Relaxed structures from a DFT study of these cases:
- a 2-atom Fe cluster on bare monoclinic HfO2(-111)
- a single Fe adatom on bare monoclinic HfO2(-111)
- a 3-atom Fe cluster on bare monoclinic HfO2(-111)
- a 4-atom Fe cluster on bare monoclinic HfO2(-111)
- a 5-atom Fe cluster on bare monoclinic HfO2(-111)
- a 6-atom Fe cluster on bare monoclinic HfO2(-111)

They can include metastable forms and reference structures, such as a clean host or a free molecule. Learned potentials proposed many of the starting structures, and made any amorphous part.

A slab (FeHf36O72, net moment 4 μB), relaxed in r2SCAN+rVV10 with the first 36 atoms held:
109
Lattice="11.8704 0 0 -4.9449 11.0328 0 0 0 27.3" pbc="T T F"
O 7.924 3.174 2
O 2.319 6.852 2
O -3.286 10.529 2
O 10.59 0.416 2.448
O 4.985 4.093 2.448
O -0.62 7.771 2.448
O 4.385 0.5 2.553
O -1.22 4.177 2.553
O 5.045 7.855 2.553
O 8.164 0.628 2.949
Hf 9.442 2.306 2.904
O 2.559 4.306 2.949
Hf 3.837 5.984 2.904
O -3.046 7.983 2.949
Hf -1.768 9.662 2.904
O 1.771 1.988 3.136
O 8.036 5.665 3.136
O 2.431 9.343 3.136
Hf 3.79 2.556 3.16
Hf -1.815 6.234 3.16
Hf 4.451 9.911 3.16
Hf 6.25 0.095 3.445
Hf 0.579 0.316 3.425
Hf 0.645 3.772 3.445
Hf 6.844 3.994 3.425
Hf 6.91 7.45 3.445
Hf 1.239 7.671 3.425
O 5.826 2.098 3.943
O 0.221 5.776 3.943
O 6.486 9.454 3.943
O -0.571 2.208 4.154
O 5.695 5.886 4.154
O 0.09 9.564 4.154
O 8.513 3.06 4.492
O 2.908 6.738 4.492
O -2.697 10.416 4.492
O 3.734 2.903 5.126
O -1.864 6.571 5.128
O 4.398 10.263 5.135
O 6.64 0.178 5.503
O 1.033 3.859 5.499
O 7.299 7.538 5.494
O 0.225 0.265 5.736
O 6.493 3.944 5.734
O 0.889 7.619 5.736
Hf -0.114 5.697 6.032
Hf 6.14 9.384 6.033
Hf 5.481 2.031 6.051
O 4.214 0.426 6.189
O -1.392 4.107 6.2
O 4.868 7.789 6.164
Hf -0.281 2.245 6.278
Hf 5.971 5.922 6.266
Hf 0.379 9.601 6.272
Hf 8.537 3.512 6.49
Hf 2.933 7.223 6.495
Hf -2.672 10.899 6.499
O 9.649 1.67 6.579
O 4.044 5.358 6.595
O -1.569 9.03 6.564
Hf -2.828 7.454 6.72
Hf 8.366 0.086 6.759
Hf 2.782 3.746 6.755
O 1.754 1.841 7.049
O 8.039 5.512 7.024
O 2.425 9.199 7.048
O 7.231 1.924 7.282
O 1.621 5.598 7.282
O -3.995 9.275 7.278
O 4.478 2.862 7.629
O -1.085 6.57 7.639
O 5.17 10.225 7.662
O -0.261 2.732 8.289
O 6.056 6.503 8.257
O 0.385 10.048 8.281
O 8.824 3.589 8.633
O 3.249 7.254 8.612
O -2.39 10.915 8.613
O -3.171 7.359 8.813
O 8.024 0.024 8.853
O 2.422 3.679 8.864
Hf 7.759 5.451 9.2
Hf 1.401 1.772 9.348
Hf 2.001 5.692 9.329
Hf 2.067 9.158 9.347
Hf -3.605 9.354 9.331
Hf 7.59 2.031 9.389
O 6.414 3.867 9.36
O 0.21 0.099 9.621
Hf -1.126 6.914 9.609
O 0.892 7.476 9.627
Hf 5.122 10.583 9.629
O 5.669 1.466 9.736
Hf 4.414 3.193 9.67
Hf 5.058 7.152 9.834
Hf -1.183 3.469 9.888
O 0.096 5.16 9.854
O 6.384 8.792 9.92
Hf -0.539 10.831 9.867
O 9.513 1.586 10.191
O 3.856 5.334 10.227
O -1.741 8.948 10.217
O 3.237 1.633 10.347
O -2.335 5.386 10.296
O 3.936 9.028 10.313
O 0.33 2.592 10.781
O 6.564 6.085 10.775
O 0.99 9.973 10.771
Fe 6.253 4.255 11.505

A slab (FeHf36O72, net moment 4 μB), relaxed in r2SCAN+rVV10 with the first 36 atoms held:
109
Lattice="11.8704 0 0 -4.9449 11.0328 0 0 0 27.3" pbc="T T F"
O 7.924 3.174 2
O 2.319 6.852 2
O -3.286 10.529 2
O 10.59 0.416 2.448
O 4.985 4.093 2.448
O -0.62 7.771 2.448
O 4.385 0.5 2.553
O -1.22 4.177 2.553
O 5.045 7.855 2.553
O 8.164 0.628 2.949
Hf 9.442 2.306 2.904
O 2.559 4.306 2.949
Hf 3.837 5.984 2.904
O -3.046 7.983 2.949
Hf -1.768 9.662 2.904
O 1.771 1.988 3.136
O 8.036 5.665 3.136
O 2.431 9.343 3.136
Hf 3.79 2.556 3.16
Hf -1.815 6.234 3.16
Hf 4.451 9.911 3.16
Hf 6.25 0.095 3.445
Hf 0.579 0.316 3.425
Hf 0.645 3.772 3.445
Hf 6.844 3.994 3.425
Hf 6.91 7.45 3.445
Hf 1.239 7.671 3.425
O 5.826 2.098 3.943
O 0.221 5.776 3.943
O 6.486 9.454 3.943
O -0.571 2.208 4.154
O 5.695 5.886 4.154
O 0.09 9.564 4.154
O 8.513 3.06 4.492
O 2.908 6.738 4.492
O -2.697 10.416 4.492
O 3.74 2.898 5.13
O -1.863 6.586 5.131
O 4.395 10.264 5.127
O 6.641 0.184 5.5
O 1.034 3.861 5.495
O 7.298 7.534 5.497
O 0.23 0.269 5.734
O 6.49 3.942 5.735
O 0.887 7.621 5.737
Hf 5.49 2.021 6.032
Hf -0.121 5.705 6.032
Hf 6.135 9.39 6.05
O 4.213 0.432 6.185
O -1.399 4.113 6.16
O 4.87 7.782 6.173
Hf -0.293 2.245 6.271
Hf 5.982 5.927 6.27
Hf 0.381 9.604 6.277
Hf 8.537 3.548 6.491
Hf 2.934 7.224 6.5
Hf -2.669 10.881 6.49
O 9.651 1.683 6.602
O 4.038 5.354 6.581
O -1.558 9.028 6.585
Hf 2.775 3.772 6.729
Hf -2.841 7.439 6.743
Hf 8.392 0.068 6.763
O 1.769 1.839 7.035
O 8.024 5.525 7.037
O 2.417 9.2 7.049
O 7.225 1.923 7.281
O 1.612 5.598 7.279
O -3.974 9.274 7.267
O 4.512 2.885 7.643
O 5.132 10.197 7.637
O -1.096 6.544 7.658
O -0.209 2.844 8.262
O 6.003 6.42 8.275
O 0.412 10.11 8.283
O 8.843 3.596 8.608
O 3.22 7.247 8.615
O -2.365 10.95 8.625
O 2.428 3.686 8.825
O -3.183 7.383 8.835
O 8.04 0.016 8.873
Hf 1.467 1.761 9.226
O 0.166 0.173 9.279
Hf 7.597 2.027 9.325
Hf 7.666 5.492 9.336
Hf 2.001 5.686 9.33
Hf 2.075 9.143 9.347
Hf -3.619 9.385 9.336
Hf 4.465 3.241 9.611
O 6.482 3.814 9.598
Hf -1.141 6.921 9.622
O 0.871 7.47 9.602
Hf 5.107 10.58 9.693
Hf -1.226 3.507 9.82
O 6.356 8.849 9.805
O 5.697 1.497 9.87
O 0.115 5.136 9.926
Hf 5.071 7.171 9.87
Hf -0.519 10.834 9.882
O 9.454 1.693 10.222
O 3.867 5.285 10.214
O -1.715 8.959 10.192
O 3.257 1.706 10.306
O -2.334 5.369 10.304
O 3.914 9.007 10.339
O 0.26 2.434 10.788
O 6.59 6.292 10.767
O 0.989 9.947 10.776
Fe -0.178 0.787 11.728

A slab (FeHf36O72, net moment 4 μB), relaxed in r2SCAN+rVV10 with the first 36 atoms held:
109
Lattice="11.8704 0 0 -4.9449 11.0328 0 0 0 27.3" pbc="T T F"
O 7.924 3.174 2
O 2.319 6.852 2
O -3.286 10.529 2
O 10.59 0.416 2.448
O 4.985 4.093 2.448
O -0.62 7.771 2.448
O 4.385 0.5 2.553
O -1.22 4.177 2.553
O 5.045 7.855 2.553
O 8.164 0.628 2.949
Hf 9.442 2.306 2.904
O 2.559 4.306 2.949
Hf 3.837 5.984 2.904
O -3.046 7.983 2.949
Hf -1.768 9.662 2.904
O 1.771 1.988 3.136
O 8.036 5.665 3.136
O 2.431 9.343 3.136
Hf 3.79 2.556 3.16
Hf -1.815 6.234 3.16
Hf 4.451 9.911 3.16
Hf 6.25 0.095 3.445
Hf 0.579 0.316 3.425
Hf 0.645 3.772 3.445
Hf 6.844 3.994 3.425
Hf 6.91 7.45 3.445
Hf 1.239 7.671 3.425
O 5.826 2.098 3.943
O 0.221 5.776 3.943
O 6.486 9.454 3.943
O -0.571 2.208 4.154
O 5.695 5.886 4.154
O 0.09 9.564 4.154
O 8.513 3.06 4.492
O 2.908 6.738 4.492
O -2.697 10.416 4.492
O 3.734 2.91 5.13
O -1.865 6.569 5.133
O 4.405 10.261 5.129
O 6.633 0.179 5.498
O 1.037 3.859 5.503
O 7.297 7.535 5.498
O 0.233 0.267 5.74
O 6.498 3.949 5.731
O 0.886 7.614 5.738
Hf 5.47 2.04 6.048
Hf -0.111 5.697 6.036
Hf 6.147 9.382 6.033
O 4.213 0.425 6.186
O -1.389 4.109 6.194
O 4.869 7.792 6.173
Hf -0.279 2.249 6.278
Hf 5.97 5.922 6.272
Hf 0.373 9.602 6.27
Hf 8.544 3.53 6.489
Hf 2.93 7.22 6.49
Hf -2.669 10.898 6.502
O 9.651 1.673 6.588
O 4.04 5.364 6.604
O -1.573 9.027 6.573
Hf 8.37 0.079 6.733
Hf -2.833 7.44 6.735
Hf 2.794 3.743 6.779
O 2.415 9.202 7.031
O 1.758 1.844 7.064
O 8.023 5.515 7.052
O 7.236 1.919 7.259
O 1.62 5.593 7.294
O -3.994 9.271 7.278
O 4.495 2.867 7.638
O -1.101 6.552 7.649
O 5.168 10.223 7.654
O -0.248 2.752 8.284
O 6.039 6.495 8.268
O 0.394 10.079 8.278
O 8.841 3.59 8.621
O 3.219 7.281 8.604
O -2.391 10.915 8.615
O 8.024 0.019 8.823
O -3.183 7.361 8.833
O 2.458 3.692 8.902
Hf 7.59 2.019 9.312
Hf 7.697 5.439 9.258
Hf 1.989 5.707 9.344
Hf 2.053 9.163 9.332
Hf -3.61 9.363 9.329
Hf 1.407 1.788 9.353
O 6.454 3.82 9.373
O 0.208 0.119 9.6
Hf -1.151 6.91 9.618
O 0.87 7.482 9.612
Hf 5.12 10.607 9.617
Hf 4.454 3.171 9.732
O 5.689 1.465 9.796
Hf 5.023 7.214 9.816
Hf -1.187 3.478 9.878
O 0.08 5.169 9.867
O 6.37 8.83 9.91
Hf -0.546 10.817 9.88
O 9.474 1.607 10.2
O -1.747 8.955 10.229
O 3.247 1.613 10.35
O -2.365 5.372 10.313
O 3.842 5.427 10.269
O 3.925 9.06 10.301
O 0.319 2.595 10.78
O 6.493 6.148 10.798
O 0.987 9.961 10.773
Fe 5.599 4.709 11.798

A slab (FeHf36O72, net moment 4 μB), relaxed in r2SCAN+rVV10 with the first 36 atoms held:
109
Lattice="11.8704 0 0 -4.9449 11.0328 0 0 0 27.3" pbc="T T F"
O 7.924 3.174 2
O 2.319 6.852 2
O -3.286 10.529 2
O 10.59 0.416 2.448
O 4.985 4.093 2.448
O -0.62 7.771 2.448
O 4.385 0.5 2.553
O -1.22 4.177 2.553
O 5.045 7.855 2.553
O 8.164 0.628 2.949
Hf 9.442 2.306 2.904
O 2.559 4.306 2.949
Hf 3.837 5.984 2.904
O -3.046 7.983 2.949
Hf -1.768 9.662 2.904
O 1.771 1.988 3.136
O 8.036 5.665 3.136
O 2.431 9.343 3.136
Hf 3.79 2.556 3.16
Hf -1.815 6.234 3.16
Hf 4.451 9.911 3.16
Hf 6.25 0.095 3.445
Hf 0.579 0.316 3.425
Hf 0.645 3.772 3.445
Hf 6.844 3.994 3.425
Hf 6.91 7.45 3.445
Hf 1.239 7.671 3.425
O 5.826 2.098 3.943
O 0.221 5.776 3.943
O 6.486 9.454 3.943
O -0.571 2.208 4.154
O 5.695 5.886 4.154
O 0.09 9.564 4.154
O 8.513 3.06 4.492
O 2.908 6.738 4.492
O -2.697 10.416 4.492
O 3.734 2.883 5.135
O -1.873 6.567 5.133
O 4.39 10.236 5.127
O 6.631 0.184 5.494
O 1.031 3.852 5.501
O 7.292 7.519 5.499
O 0.227 0.265 5.73
O 6.495 3.941 5.73
O 0.886 7.615 5.733
Hf 5.479 2.02 6.035
Hf -0.124 5.704 6.035
Hf 6.156 9.379 6.042
O 4.213 0.429 6.221
O -1.386 4.106 6.215
Hf -0.285 2.235 6.277
Hf 5.973 5.91 6.279
O 4.886 7.781 6.252
Hf 0.38 9.597 6.273
Hf 8.54 3.529 6.485
O 4.022 5.344 6.544
Hf 2.929 7.208 6.492
Hf -2.681 10.874 6.517
O 9.632 1.685 6.555
O -1.556 9.027 6.573
Hf 8.37 0.082 6.735
Hf 2.765 3.746 6.749
Hf -2.838 7.454 6.747
O 2.43 9.189 7.037
O 1.763 1.828 7.055
O 8.029 5.514 7.062
O 7.217 1.923 7.281
O 1.612 5.591 7.284
O -3.981 9.27 7.265
O 4.532 2.91 7.65
O -1.087 6.57 7.643
O 5.179 10.31 7.606
O -0.275 2.664 8.299
O 5.959 6.231 8.32
O 0.419 10.081 8.277
O 8.801 3.579 8.615
O 3.223 7.228 8.615
O -2.417 10.909 8.657
O 2.423 3.663 8.841
O -3.185 7.337 8.829
O 3.092 11.031 8.832
Hf 7.604 2.004 9.338
Hf 7.717 5.409 9.284
Hf 1.991 5.662 9.337
Hf 1.403 1.746 9.361
Hf 2.054 9.142 9.351
Hf -3.607 9.322 9.431
O 6.251 8.756 9.506
Hf 4.465 3.215 9.625
Hf -1.138 6.896 9.616
O 0.891 7.453 9.637
Hf 5.116 10.552 9.586
O 0.201 0.064 9.717
O 6.503 3.8 9.747
O 5.691 1.474 9.798
O 0.089 5.133 9.832
Hf 5.003 7.153 9.815
Hf -1.186 3.444 9.888
Hf -0.534 10.817 9.861
O -1.617 8.927 10.13
O 9.464 1.613 10.219
O 3.863 5.277 10.24
O 3.274 1.681 10.328
O -2.343 5.336 10.322
O 3.92 9.023 10.329
O 0.333 2.592 10.785
O 6.66 6.388 10.817
O 1.002 9.975 10.773
Fe 7.448 7.803 11.795

A slab (FeHf36O72, net moment 2 μB), relaxed in r2SCAN+rVV10 with the first 36 atoms held:
109
Lattice="11.8704 0 0 -4.9449 11.0328 0 0 0 27.3" pbc="T T F"
O 7.924 3.174 2
O 2.319 6.852 2
O -3.286 10.529 2
O 10.59 0.416 2.448
O 4.985 4.093 2.448
O -0.62 7.771 2.448
O 4.385 0.5 2.553
O -1.22 4.177 2.553
O 5.045 7.855 2.553
O 8.164 0.628 2.949
Hf 9.442 2.306 2.904
O 2.559 4.306 2.949
Hf 3.837 5.984 2.904
O -3.046 7.983 2.949
Hf -1.768 9.662 2.904
O 1.771 1.988 3.136
O 8.036 5.665 3.136
O 2.431 9.343 3.136
Hf 3.79 2.556 3.16
Hf -1.815 6.234 3.16
Hf 4.451 9.911 3.16
Hf 6.25 0.095 3.445
Hf 0.579 0.316 3.425
Hf 0.645 3.772 3.445
Hf 6.844 3.994 3.425
Hf 6.91 7.45 3.445
Hf 1.239 7.671 3.425
O 5.826 2.098 3.943
O 0.221 5.776 3.943
O 6.486 9.454 3.943
O -0.571 2.208 4.154
O 5.695 5.886 4.154
O 0.09 9.564 4.154
O 8.513 3.06 4.492
O 2.908 6.738 4.492
O -2.697 10.416 4.492
O 3.748 2.905 5.129
O -1.871 6.598 5.131
O 4.394 10.263 5.128
O 6.636 0.182 5.492
O 1.036 3.846 5.497
O 7.304 7.527 5.494
O 0.221 0.265 5.735
O 6.503 3.954 5.742
O 0.895 7.627 5.726
Hf 5.486 2.018 6.03
Hf -0.129 5.71 6.022
Hf 6.159 9.375 6.043
O 4.197 0.438 6.195
O -1.39 4.108 6.165
O 4.874 7.785 6.169
Hf -0.288 2.239 6.274
Hf 5.99 5.93 6.278
Hf 0.377 9.603 6.259
Hf 8.544 3.559 6.499
Hf 2.942 7.217 6.486
Hf -2.695 10.862 6.514
O 9.643 1.678 6.592
O 4.052 5.345 6.609
O -1.543 9.037 6.6
Hf 8.371 0.085 6.734
Hf 2.767 3.751 6.727
Hf -2.836 7.468 6.779
O 1.767 1.818 7.06
O 8.036 5.546 7.079
O 2.433 9.184 7.052
O 7.219 1.928 7.272
O 1.625 5.603 7.251
O -3.994 9.267 7.263
O -1.095 6.539 7.622
O 5.137 10.227 7.642
O 4.52 2.857 7.656
O 0.506 10.214 8.22
O -0.245 2.764 8.278
O 6.03 6.484 8.276
O 8.857 3.574 8.596
O 3.242 7.268 8.612
O -2.38 10.872 8.684
O 8.011 0.03 8.848
O 2.433 3.706 8.801
O -3.077 7.439 8.915
Hf 1.391 1.8 9.339
Hf 7.628 2.049 9.314
Hf 2.023 5.677 9.294
Hf 2.045 9.121 9.293
Hf 7.692 5.517 9.351
O 6.497 3.86 9.527
O 0.901 7.438 9.489
Hf -3.68 9.387 9.537
O 0.147 0.162 9.556
Hf 4.482 3.321 9.602
Hf -1.087 6.783 9.618
Hf 5.071 10.605 9.606
Hf 4.41 0.047 9.696
O 6.254 8.873 9.848
Hf -1.2 3.449 9.884
O 0.14 5.121 9.878
Hf 5.063 7.182 9.865
O 5.771 1.573 9.995
O 9.468 1.632 10.232
O 3.88 5.298 10.213
O 3.279 1.794 10.259
O -2.331 5.292 10.337
O 3.831 9.073 10.337
O 0.332 2.589 10.78
O 6.583 6.305 10.764
O 0.707 9.772 10.767
Fe -1.042 9.138 11.175
O -2.796 9.144 11.261

A slab (FeHf36O72, net moment 4 μB), relaxed in PBEsol with the first 36 atoms held:
109
Lattice="11.8704 0 0 -4.9449 11.0328 0 0 0 27.3" pbc="T T F"
O 7.924 3.174 2
O 2.319 6.852 2
O -3.286 10.529 2
O 10.59 0.416 2.448
O 4.985 4.093 2.448
O -0.62 7.771 2.448
O 4.385 0.5 2.553
O -1.22 4.177 2.553
O 5.045 7.855 2.553
O 8.164 0.628 2.949
Hf 9.442 2.306 2.904
O 2.559 4.306 2.949
Hf 3.837 5.984 2.904
O -3.046 7.983 2.949
Hf -1.768 9.662 2.904
O 1.771 1.988 3.136
O 8.036 5.665 3.136
O 2.431 9.343 3.136
Hf 3.79 2.556 3.16
Hf -1.815 6.234 3.16
Hf 4.451 9.911 3.16
Hf 6.25 0.095 3.445
Hf 0.579 0.316 3.425
Hf 0.645 3.772 3.445
Hf 6.844 3.994 3.425
Hf 6.91 7.45 3.445
Hf 1.239 7.671 3.425
O 5.826 2.098 3.943
O 0.221 5.776 3.943
O 6.486 9.454 3.943
O -0.571 2.208 4.154
O 5.695 5.886 4.154
O 0.09 9.564 4.154
O 8.513 3.06 4.492
O 2.908 6.738 4.492
O -2.697 10.416 4.492
O 3.734 2.886 5.133
O -1.872 6.571 5.13
O 4.394 10.242 5.127
O 6.633 0.185 5.493
O 1.029 3.854 5.498
O 7.291 7.522 5.497
O 0.226 0.265 5.728
O 6.497 3.943 5.729
O 0.889 7.616 5.728
Hf 5.477 2.015 6.027
Hf -0.129 5.699 6.026
Hf 6.156 9.373 6.034
O 4.209 0.428 6.202
O -1.394 4.105 6.195
O 4.878 7.78 6.23
Hf -0.283 2.239 6.271
Hf 5.976 5.916 6.28
Hf 0.382 9.601 6.269
Hf 8.535 3.533 6.485
Hf 2.925 7.209 6.49
Hf -2.686 10.877 6.515
O 9.639 1.681 6.573
O 4.026 5.346 6.558
O -1.553 9.03 6.579
Hf 8.373 0.082 6.737
Hf 2.766 3.752 6.747
Hf -2.836 7.46 6.746
O 2.423 9.191 7.037
O 1.756 1.829 7.052
O 8.027 5.516 7.059
O 7.22 1.924 7.276
O 1.611 5.589 7.277
O -3.984 9.272 7.26
O 4.526 2.898 7.643
O -1.087 6.564 7.634
O 5.17 10.265 7.618
O -0.259 2.721 8.283
O 5.974 6.287 8.31
O 0.425 10.113 8.268
O 8.804 3.586 8.615
O 3.212 7.234 8.614
O -2.388 10.923 8.65
O 8.037 0.009 8.826
O 2.428 3.67 8.834
O -3.174 7.352 8.82
Hf 1.408 1.755 9.342
Hf 7.609 2.012 9.327
Hf 7.716 5.422 9.281
Hf 1.986 5.665 9.325
Hf 2.056 9.145 9.335
Hf -3.571 9.338 9.422
O 0.196 0.084 9.627
Hf 4.466 3.217 9.613
Hf -1.137 6.904 9.605
O 0.885 7.461 9.608
O 6.294 8.749 9.634
Hf 5.112 10.573 9.585
O 6.495 3.808 9.705
O 5.701 1.487 9.828
Hf 4.976 7.13 9.832
Hf -1.179 3.456 9.877
O 0.097 5.147 9.864
Hf -0.522 10.829 9.859
O -1.615 8.93 10.144
O 9.474 1.61 10.201
O 3.86 5.279 10.232
O 3.276 1.69 10.316
O -2.336 5.35 10.304
O 3.921 9.035 10.297
O 0.327 2.578 10.771
O 6.659 6.344 10.813
O 1.005 9.968 10.764
Fe 7.052 8.028 11.517

A slab (FeHf36O72, net moment 4 μB), relaxed in rev-vdW-DF2 with the first 36 atoms held:
109
Lattice="11.8704 0 0 -4.9449 11.0328 0 0 0 27.3" pbc="T T F"
O 7.924 3.174 2
O 2.319 6.852 2
O -3.286 10.529 2
O 10.59 0.416 2.448
O 4.985 4.093 2.448
O -0.62 7.771 2.448
O 4.385 0.5 2.553
O -1.22 4.177 2.553
O 5.045 7.855 2.553
O 8.164 0.628 2.949
Hf 9.442 2.306 2.904
O 2.559 4.306 2.949
Hf 3.837 5.984 2.904
O -3.046 7.983 2.949
Hf -1.768 9.662 2.904
O 1.771 1.988 3.136
O 8.036 5.665 3.136
O 2.431 9.343 3.136
Hf 3.79 2.556 3.16
Hf -1.815 6.234 3.16
Hf 4.451 9.911 3.16
Hf 6.25 0.095 3.445
Hf 0.579 0.316 3.425
Hf 0.645 3.772 3.445
Hf 6.844 3.994 3.425
Hf 6.91 7.45 3.445
Hf 1.239 7.671 3.425
O 5.826 2.098 3.943
O 0.221 5.776 3.943
O 6.486 9.454 3.943
O -0.571 2.208 4.154
O 5.695 5.886 4.154
O 0.09 9.564 4.154
O 8.513 3.06 4.492
O 2.908 6.738 4.492
O -2.697 10.416 4.492
O 3.728 2.881 5.149
O -1.877 6.566 5.147
O 4.386 10.236 5.141
O 6.634 0.186 5.507
O 1.033 3.854 5.514
O 7.294 7.521 5.511
O 0.225 0.261 5.747
O 6.493 3.937 5.747
O 0.885 7.612 5.75
Hf -0.127 5.702 6.05
Hf 5.476 2.018 6.05
Hf 6.154 9.377 6.056
O 4.208 0.426 6.242
O -1.391 4.103 6.235
Hf -0.283 2.237 6.299
Hf 5.974 5.912 6.302
O 4.881 7.778 6.271
Hf 0.382 9.599 6.295
Hf 8.532 3.522 6.505
Hf 2.922 7.2 6.513
Hf -2.689 10.866 6.538
O 9.63 1.68 6.575
O 4.02 5.338 6.564
O -1.557 9.021 6.596
Hf 8.369 0.074 6.765
Hf 2.763 3.738 6.78
Hf -2.84 7.447 6.778
O 1.756 1.823 7.085
O 8.022 5.51 7.091
O 2.424 9.185 7.066
O 7.211 1.915 7.317
O 1.606 5.582 7.32
O -3.99 9.262 7.302
O 5.181 10.299 7.644
O 4.533 2.898 7.689
O -1.085 6.559 7.68
O -0.283 2.659 8.341
O 0.409 10.075 8.319
O 5.951 6.23 8.36
O 8.8 3.577 8.649
O 3.222 7.225 8.651
O -2.419 10.903 8.694
O 2.421 3.652 8.884
O -3.186 7.328 8.871
O 3.09 11.023 8.874
Hf 7.712 5.403 9.332
Hf 1.398 1.738 9.412
Hf 7.601 1.999 9.385
Hf 1.988 5.655 9.385
Hf 2.049 9.136 9.403
Hf -3.609 9.313 9.483
O 6.246 8.745 9.559
Hf 5.11 10.542 9.637
Hf 4.46 3.206 9.677
Hf -1.145 6.885 9.667
O 0.885 7.447 9.688
O 0.197 0.056 9.781
O 6.497 3.795 9.809
O 5.688 1.464 9.858
Hf -1.194 3.432 9.948
O 0.086 5.123 9.896
Hf 4.994 7.141 9.877
Hf -0.543 10.805 9.921
O -1.628 8.918 10.207
O 9.452 1.607 10.288
O 3.852 5.269 10.309
O 3.266 1.67 10.396
O -2.35 5.324 10.387
O 3.913 9.014 10.395
O 0.999 9.962 10.839
O 0.331 2.578 10.851
O 6.661 6.376 10.883
Fe 7.419 7.811 11.855

A slab (Fe2Hf36O72, net moment 6 μB), relaxed in r2SCAN+rVV10 with the first 36 atoms held:
110
Lattice="11.8704 0 0 -4.9449 11.0328 0 0 0 27.3" pbc="T T F"
O 7.924 3.174 2
O 2.319 6.852 2
O -3.286 10.529 2
O 10.59 0.416 2.448
O 4.985 4.093 2.448
O -0.62 7.771 2.448
O 4.385 0.5 2.553
O -1.22 4.177 2.553
O 5.045 7.855 2.553
O 8.164 0.628 2.949
Hf 9.442 2.306 2.904
O 2.559 4.306 2.949
Hf 3.837 5.984 2.904
O -3.046 7.983 2.949
Hf -1.768 9.662 2.904
O 1.771 1.988 3.136
O 8.036 5.665 3.136
O 2.431 9.343 3.136
Hf 3.79 2.556 3.16
Hf -1.815 6.234 3.16
Hf 4.451 9.911 3.16
Hf 6.25 0.095 3.445
Hf 0.579 0.316 3.425
Hf 0.645 3.772 3.445
Hf 6.844 3.994 3.425
Hf 6.91 7.45 3.445
Hf 1.239 7.671 3.425
O 5.826 2.098 3.943
O 0.221 5.776 3.943
O 6.486 9.454 3.943
O -0.571 2.208 4.154
O 5.695 5.886 4.154
O 0.09 9.564 4.154
O 8.513 3.06 4.492
O 2.908 6.738 4.492
O -2.697 10.416 4.492
O 3.743 2.895 5.129
O -1.867 6.589 5.135
O 4.395 10.262 5.125
O 6.638 0.184 5.499
O 1.035 3.859 5.494
O 7.299 7.522 5.499
O 0.227 0.271 5.732
O 6.498 3.944 5.732
O 0.887 7.621 5.734
Hf 5.489 2.017 6.032
Hf -0.127 5.707 6.031
Hf 6.148 9.384 6.053
O 4.212 0.431 6.199
O -1.396 4.111 6.164
O 4.878 7.78 6.196
Hf -0.292 2.244 6.269
Hf 5.986 5.919 6.27
Hf 0.378 9.602 6.276
Hf 8.541 3.552 6.496
Hf 2.934 7.223 6.492
Hf -2.679 10.866 6.497
O 9.652 1.684 6.605
O 4.035 5.352 6.561
O -1.556 9.025 6.588
Hf 8.387 0.072 6.748
Hf 2.777 3.774 6.72
Hf -2.847 7.447 6.76
O 1.773 1.833 7.031
O 2.419 9.195 7.046
O 8.029 5.525 7.061
O 7.227 1.931 7.279
O 1.609 5.596 7.276
O -3.981 9.273 7.26
O 4.526 2.895 7.642
O 5.132 10.211 7.627
O -1.093 6.544 7.659
O -0.207 2.83 8.265
O 5.986 6.346 8.289
O 0.418 10.104 8.284
O 8.85 3.589 8.617
O 3.215 7.232 8.604
O -2.353 10.95 8.639
O 2.441 3.685 8.816
O 8.022 0.01 8.857
O -3.176 7.373 8.862
Hf 1.494 1.785 9.219
O 0.171 0.173 9.322
Hf 7.605 2.028 9.324
Hf 1.993 5.673 9.327
Hf 2.066 9.134 9.341
Hf 7.682 5.492 9.367
Hf -3.542 9.381 9.417
Hf 4.485 3.24 9.61
Hf -1.127 6.898 9.626
O 0.884 7.453 9.615
O 6.503 3.817 9.667
O 6.316 8.802 9.73
Hf 5.067 10.585 9.652
O 5.706 1.494 9.845
Hf 5.027 7.125 9.843
Hf -1.201 3.462 9.85
O 0.124 5.11 9.925
Hf -0.503 10.834 9.886
O 9.449 1.655 10.221
O 3.862 5.28 10.227
O -1.613 8.923 10.157
O 3.282 1.722 10.305
O -2.326 5.348 10.331
O 3.912 8.991 10.331
O 0.28 2.386 10.789
O 6.599 6.358 10.795
O 1.016 9.959 10.778
Fe 0.142 0.418 11.379
Fe 6.821 9.23 11.673
